Relaxed crystal structures

Ca2Fe12P7 (P-6), relaxed in r2SCAN:
{"group": "P-6", "cell": {"a": 9.456, "c": 3.532}, "sites": [["Ca", "1a", 0, 0, 0], ["Ca", "1d", "1/3", "2/3", 0.5], ["Fe", "3j", 0.0977, 0.3815, 0], ["Fe", "3j", 0.3941, 0.2177, 0], ["Fe", "3k", 0.0514, 0.7629, 0.5], ["Fe", "3k", 0.5279, 0.1049, 0.5], ["P", "1e", "2/3", "1/3", 0], ["P", "3j", 0.0764, 0.6174, 0], ["P", "3k", 0.2524, 0.0442, 0.5]]}
